Relaxed surfaces of SrCe2O4 (Cmcm)

Miller indices refer to the conventional cell with roughly a = 3.6 Å, b = 11.2 Å, c = 11.4 Å. A slab's termination, or an adsorbate's site, needn't be the most stable one. Unless it was free, the lattice is the bulk crystal's, which may come from another functional.

A (130) slab (16 Ce, 32 O and 8 Sr atoms, net moment 16 μB), relaxed in r2SCAN:
56
Lattice="7.8741 0 0 0 11.3561 0 0 0 25.4869" pbc="T T F"
O 0.262 2.839 7.969
Sr 5.619 2.839 8.18
Ce 1.132 0.844 8.535
Ce 1.132 4.834 8.535
O 3.457 1.23 8.561
O 3.457 4.448 8.561
O 6.605 0.202 8.989
O 6.605 5.476 8.989
Ce 4.413 6.455 9.022
Ce 4.413 10.579 9.022
O 1.987 6.868 9.462
O 1.987 10.166 9.462
O 5.349 8.517 9.649
Sr 7.843 8.517 9.666
O 5.73 2.839 10.548
Sr 3.244 2.839 10.579
O 1.122 1.256 10.854
O 1.122 4.422 10.854
Ce 6.676 0.856 11.19
Ce 6.676 4.822 11.19
O 4.416 5.869 11.37
O 4.416 11.165 11.37
Ce 2.045 6.492 11.697
Ce 2.045 10.542 11.697
O 7.585 6.944 11.892
O 7.585 10.09 11.892
Sr 5.337 8.517 12.117
O 2.889 8.517 12.431
O 3.472 2.839 13.056
Sr 1.024 2.839 13.37
O 6.65 1.266 13.595
O 6.65 4.412 13.595
Ce 4.316 0.814 13.79
Ce 4.316 4.864 13.79
O 1.945 0.191 14.117
O 1.945 5.487 14.117
Ce 7.559 6.534 14.297
Ce 7.559 10.5 14.297
O 5.239 6.934 14.633
O 5.239 10.1 14.633
O 0.631 8.517 14.939
Sr 3.117 8.517 14.908
O 1.012 2.839 15.838
Sr 6.392 2.839 15.821
O 4.374 1.19 16.025
O 4.374 4.488 16.025
Ce 1.948 0.777 16.465
Ce 1.948 4.901 16.465
O 7.63 5.88 16.498
O 7.63 11.154 16.498
O 2.904 6.908 16.926
O 2.904 10.126 16.926
Ce 5.229 6.522 16.952
Ce 5.229 10.512 16.952
Sr 0.742 8.517 17.307
O 6.099 8.517 17.518

A (131) slab (20 Ce, 40 O and 10 Sr atoms, net moment 20 μB), relaxed in r2SCAN with the first 27 atoms held:
70
Lattice="7.8741 0 0 2.3468 11.6521 0 0 0 28.187" pbc="T T F"
O 4.354 4.657 11.982
Ce 2.034 5.413 12.436
O 7.552 5.766 12.766
O 3.477 1.538 12.877
Sr 1.02 1.504 13.024
O 9.029 11.531 13.032
Ce 6.674 11.069 13.175
Ce 2.034 9.312 13.333
O 4.354 10.191 13.254
Sr 5.341 7.225 13.483
O 7.552 8.85 13.475
O 2.884 7.191 13.63
O 6.683 2.963 13.741
Ce 4.327 3.316 14.071
O 2.007 4.072 14.525
Ce 7.561 4.828 14.98
O 5.206 5.182 15.31
O 1.13 0.953 15.421
Sr 6.547 0.92 15.568
O 6.683 10.947 15.576
Ce 4.327 10.485 15.718
O 2.007 9.606 15.797
Ce 7.561 8.727 15.876
Sr 2.994 6.64 16.026
O 5.206 8.266 16.019
O 8.411 6.607 16.173
O 4.336 2.378 16.285
O 8.137 2.695 7.959
Ce 1.195 0.655 8.123
O 3.513 0.981 8.17
Sr 5.623 2.783 8.154
Ce 6.748 10.503 8.23
Sr 2.115 8.795 8.42
O 9.148 11.264 8.353
O 4.369 10.068 8.501
O 7.672 8.606 8.574
O 3.453 4.078 8.937
Ce 1.151 4.549 8.922
O 6.568 4.983 9.52
Ce 4.4 5.929 9.803
O 2.011 6.341 10.262
O 5.796 2.088 10.414
O 1.146 0.493 10.466
Sr 3.317 2.114 10.502
Ce 6.683 0.007 10.636
O 6.722 10.705 10.686
Sr 7.665 7.821 10.84
Ce 4.416 9.884 10.797
O 5.204 7.739 11.05
O 2.071 9.447 10.957
O 1.125 3.597 11.139
Ce 6.683 3.894 11.53
Ce 1.988 2.714 16.602
O 7.534 3.42 17.104
Ce 5.234 4.281 17.541
O 2.908 4.535 17.948
O 6.698 0.351 18.011
O 4.332 10.322 17.976
Sr 4.219 0.305 18.123
O 7.525 9.156 18.134
Ce 9.835 9.843 18.301
O 2.89 7.764 18.357
Ce 5.199 8.184 18.414
O 6.071 6.138 18.532
Sr 8.538 6.002 18.591
O 2.079 1.79 18.725
Ce 7.444 2.185 19.218
O 5.141 2.733 19.282
Ce 2.893 3.389 19.966
O 8.671 3.964 20.071
